Relaxed structures from a DFT study of interstitial Cl in amorphous InGaZnO4

They can include metastable forms and reference structures, such as a clean host or a free molecule. Learned potentials proposed many of the starting structures, and made any amorphous part.

A periodic cell (ClGa24In24O96Zn24, charge -1), relaxed in r2SCAN:
169
Lattice="12.8387 0 0 0 12.8387 0 0 0 12.8387" pbc="T T T"
O 2.424 6.049 0.108
O 12.611 9.338 0.165
In 12.698 12.548 0.33
In 6.622 12.209 0.354
O 6.657 3.78 0.464
O 9.819 6.537 0.45
O 7.134 9.988 0.536
Zn 3.114 10.536 0.492
O 9.937 9.703 0.618
In 0.824 7.625 0.675
In 8.504 8.188 0.696
In 1.606 2.359 0.791
Zn 11.383 2.724 0.756
Ga 5.21 2.747 0.865
Zn 9.472 11.577 0.938
O 2.752 8.532 0.989
O 5.503 0.978 1.1
O 4.954 6.193 1.07
O 4.821 11.162 1.387
O 1.568 11.593 1.367
Zn 8.363 3.629 1.517
Ga 3.404 5.205 1.571
O 12.71 1.5 1.726
O 11.265 11.859 1.722
Zn 11.612 9.912 1.796
Zn 10.898 5.974 1.973
O 8.016 12.324 1.961
O 1.89 4.021 2.063
O 10.554 4.011 2.096
O 2.77 1.204 2.295
O 12.737 6.688 2.308
Zn 4.343 12.783 2.284
O 4.554 3.66 2.423
In 6.214 9.888 2.458
O 7.606 8.179 2.603
Zn 6.056 6.713 2.69
O 7.573 5.201 2.824
Ga 3.079 8.126 2.843
O 7.534 2.362 2.889
Ga 1.815 12.502 2.928
O 2.813 6.292 3.031
Zn 11.733 0.254 3.24
O 4.859 8.418 3.172
Ga 8.327 0.757 3.255
O 1.682 9.084 3.502
O 10.131 1.399 3.565
In 2.961 2.793 3.613
In 0.77 5.201 3.575
O 10.065 6.684 3.561
O 11.287 9.305 3.598
Ga 10.655 3.171 3.733
In 6.243 3.78 3.709
Zn 9.317 8.426 3.727
Zn 12.815 8.154 3.863
O 3.309 11.916 3.945
O 0.634 0.182 4.155
Ga 8.748 5.648 4.189
O 12.337 3.633 4.332
O 5.33 5.682 4.325
O 6.074 10.602 4.377
O 9.345 3.975 4.799
O 2.314 4.333 4.808
O 8.222 12.669 4.832
O 4.401 1.978 4.873
Ga 3.54 5.753 4.941
Zn 2.306 10.275 4.867
O 0.104 6.635 5.008
Zn 5.107 8.996 5.136
O 11.197 12.157 5.149
O 8.93 9.482 5.234
Zn 4.184 0.055 5.406
O 3.322 7.486 5.434
In 10.846 10.166 5.572
Ga 7.056 11.475 5.651
Zn 9.818 0.586 5.767
O 6.665 3.792 5.789
O 8.188 6.331 5.807
O 0.7 10.369 5.995
O 3.728 10.034 6.234
In 0.199 12.393 6.154
Ga 8.421 3.364 6.282
In 12.552 3.2 6.36
In 6.149 5.996 6.394
O 5.864 12.805 6.415
O 10.713 2.301 6.486
O 6.053 8.046 6.491
In 4.785 2.994 6.644
O 4.169 5.012 6.701
Zn 7.936 8.665 6.681
O 0.615 1.453 6.84
Ga 12.798 6.476 6.777
O 2.782 12.693 6.938
O 8.386 1.651 7.003
O 0.741 4.785 7.145
O 11.423 9.061 7.226
O 7.183 10.462 7.187
In 3.095 8.183 7.322
Zn 9.344 6.099 7.385
Cl 9.594 11.885 7.618
Ga 6.859 0.865 7.692
O 11.254 5.944 7.68
O 0.968 7.756 7.656
Ga 3.3 11.121 7.68
O 3.089 2.678 7.823
Ga 0.278 9.74 7.832
O 8.735 4.261 7.881
Ga 2.036 1.229 7.951
O 5.986 2.42 8.216
O 12.606 11.545 8.208
In 2.46 4.607 8.281
O 8.873 7.777 8.283
Zn 5.925 9.771 8.369
In 10.033 2.243 8.463
O 2.159 9.887 8.486
O 6.197 5.878 8.582
O 2.989 6.527 8.782
O 4.584 8.515 8.92
Zn 10.542 8.809 8.95
O 4.523 11.204 9.028
O 11.936 3.19 9.078
Ga 11.776 5.015 9.196
O 7.121 0.07 9.31
In 7.017 3.932 9.314
Ga 4.753 6.716 9.367
O 1.346 0.766 9.574
Ga 1.091 7.558 9.596
Ga 11.487 11.835 9.621
O 0.546 5.785 9.716
O 12.659 8.963 9.713
O 10.878 0.758 9.751
O 10.122 10.563 10.046
O 8.728 2.641 10.084
O 7.167 9.386 10.081
In 8.136 11.301 10.123
Zn 5.342 12.654 10.063
In 8.086 7.395 10.182
Zn 3.525 9.781 10.221
O 2.414 3.804 10.281
O 10.601 5.243 10.583
O 3.975 1.027 10.668
In 12.686 1.897 10.675
O 5.459 3.809 10.726
O 7.775 5.365 10.801
Ga 2.417 0.05 10.94
Ga 3.905 2.904 10.92
O 10.073 8.038 10.877
O 2.065 8.188 11.073
O 4.597 6.49 11.157
Zn 0.785 9.955 11.256
O 12.287 11.446 11.318
Zn 9.2 4.183 11.379
O 2.489 11.107 11.395
O 6.132 11.414 11.362
In 9.48 1.268 11.506
In 1.219 5.009 11.579
Zn 10.932 9.754 11.739
Ga 10.865 6.631 11.768
Ga 6.242 9.459 11.783
O 4.447 9.191 11.928
O 8.626 12.327 12.043
O 7.07 7.622 12.092
O 1.354 0.893 12.154
In 6.093 5.449 12.182
O 12.595 6.432 12.23
O 11.403 1.204 12.254
O 0.177 3.376 12.267
Ga 3.54 7.558 12.269
O 9.414 2.953 12.822
O 3.598 3.077 12.783

A periodic cell (ClGa24In24O96Zn24, charge -1), relaxed in HSE06:
169
Lattice="12.8387 0 0 0 12.8387 0 0 0 12.8387" pbc="T T T"
O 2.436 6.053 0.086
O 12.616 9.317 0.17
In 12.7 12.568 0.33
In 6.617 12.212 0.378
O 6.652 3.777 0.453
O 9.841 6.577 0.459
Zn 3.101 10.545 0.494
O 9.928 9.718 0.616
O 7.122 10.001 0.553
Zn 11.396 2.737 0.749
In 0.826 7.613 0.682
In 8.507 8.205 0.698
In 1.612 2.364 0.789
Ga 5.212 2.743 0.862
Zn 9.47 11.594 0.929
O 2.744 8.524 0.976
O 5.499 0.975 1.105
O 4.969 6.165 1.061
O 4.812 11.162 1.394
O 1.563 11.617 1.368
Zn 8.356 3.611 1.505
Ga 3.406 5.216 1.56
O 12.721 1.507 1.712
O 11.27 11.864 1.704
Zn 11.605 9.918 1.793
Zn 10.894 5.97 1.983
O 8.025 12.351 1.951
O 1.909 4.026 2.052
O 10.568 4.002 2.105
O 2.759 1.221 2.307
O 12.751 6.672 2.309
Zn 4.329 12.783 2.287
O 4.573 3.651 2.423
In 6.196 9.875 2.455
O 7.609 8.18 2.587
Zn 6.061 6.704 2.685
O 7.586 5.191 2.837
Ga 3.081 8.124 2.83
O 7.535 2.36 2.889
Ga 1.802 12.524 2.93
O 2.821 6.294 3.018
Zn 11.713 0.235 3.237
O 4.857 8.412 3.162
Ga 8.33 0.761 3.261
O 1.695 9.076 3.508
O 10.134 1.394 3.569
In 2.986 2.812 3.601
In 0.777 5.193 3.574
O 10.063 6.661 3.576
O 11.299 9.293 3.6
Ga 10.663 3.161 3.737
In 6.255 3.784 3.699
Zn 9.312 8.402 3.726
Zn 12.829 8.139 3.871
O 3.292 11.939 3.948
O 0.597 0.139 4.151
Ga 8.761 5.616 4.204
O 12.339 3.631 4.338
O 5.331 5.67 4.316
O 6.08 10.593 4.361
O 9.354 3.944 4.813
O 2.318 4.34 4.783
O 8.21 12.667 4.829
O 4.372 1.985 4.891
Ga 3.547 5.752 4.933
Zn 2.303 10.287 4.867
O 0.114 6.613 5.014
Zn 5.11 8.991 5.14
O 8.946 9.44 5.243
O 11.175 12.133 5.174
Zn 4.162 0.073 5.427
O 3.324 7.474 5.442
In 10.833 10.149 5.565
Ga 7.031 11.485 5.642
Zn 9.801 0.569 5.791
O 6.657 3.775 5.769
O 8.19 6.273 5.82
O 0.719 10.398 6.018
O 3.726 10.022 6.238
In 0.164 12.393 6.16
In 12.565 3.173 6.348
Ga 8.401 3.368 6.29
In 6.145 5.977 6.379
O 5.869 12.821 6.41
O 10.747 2.267 6.52
O 6.069 8.01 6.455
In 4.783 2.994 6.645
O 4.165 4.995 6.677
Zn 7.92 8.667 6.687
O 0.655 1.441 6.806
Ga 12.809 6.448 6.781
O 8.395 1.656 7.005
O 2.82 12.692 6.979
O 0.734 4.752 7.16
O 11.428 9.09 7.227
O 7.148 10.451 7.157
In 3.088 8.173 7.319
Zn 9.343 6.096 7.404
Cl 9.559 11.873 7.636
Ga 6.866 0.868 7.69
O 11.261 5.94 7.686
O 0.964 7.744 7.653
Ga 3.301 11.1 7.684
O 3.096 2.678 7.83
Ga 0.275 9.759 7.836
O 8.732 4.249 7.887
Ga 2.045 1.227 7.953
O 6.003 2.431 8.195
O 12.591 11.56 8.221
In 2.469 4.601 8.27
O 8.865 7.774 8.306
Zn 5.928 9.796 8.403
In 10.034 2.251 8.47
O 6.162 5.831 8.55
O 2.155 9.872 8.48
O 2.998 6.511 8.76
O 4.589 8.499 8.89
Zn 10.531 8.835 8.942
O 4.512 11.186 9.041
O 11.916 3.196 9.119
Ga 11.776 5.02 9.206
O 7.098 0.054 9.3
In 7.008 3.938 9.309
Ga 4.754 6.707 9.347
O 1.339 0.793 9.578
Ga 1.079 7.569 9.583
Ga 11.473 11.844 9.633
O 0.539 5.799 9.723
O 12.663 8.977 9.708
O 10.861 0.763 9.757
O 8.725 2.647 10.082
O 7.176 9.416 10.096
O 10.106 10.579 10.055
Zn 5.329 12.64 10.075
In 8.113 7.428 10.215
Zn 3.512 9.765 10.216
In 8.134 11.331 10.154
O 2.438 3.833 10.276
O 10.601 5.269 10.589
O 3.961 1.028 10.659
In 12.684 1.907 10.68
O 5.465 3.797 10.727
O 7.757 5.392 10.789
Ga 2.404 0.057 10.939
Ga 3.905 2.904 10.918
O 10.091 8.048 10.884
O 2.079 8.191 11.041
O 4.62 6.506 11.143
Zn 0.776 9.962 11.259
O 12.271 11.451 11.332
Zn 9.191 4.2 11.351
O 2.476 11.115 11.39
O 6.143 11.432 11.388
In 9.489 1.294 11.507
In 1.229 5.015 11.567
Zn 10.93 9.765 11.742
Ga 10.882 6.645 11.777
Ga 6.244 9.475 11.793
O 4.452 9.19 11.918
O 8.624 12.367 12.041
O 7.093 7.651 12.095
O 1.352 0.901 12.155
O 11.409 1.221 12.244
In 6.083 5.435 12.166
O 12.609 6.429 12.234
Ga 3.533 7.564 12.239
O 0.206 3.383 12.257
O 9.425 2.977 12.806
O 3.604 3.061 12.78
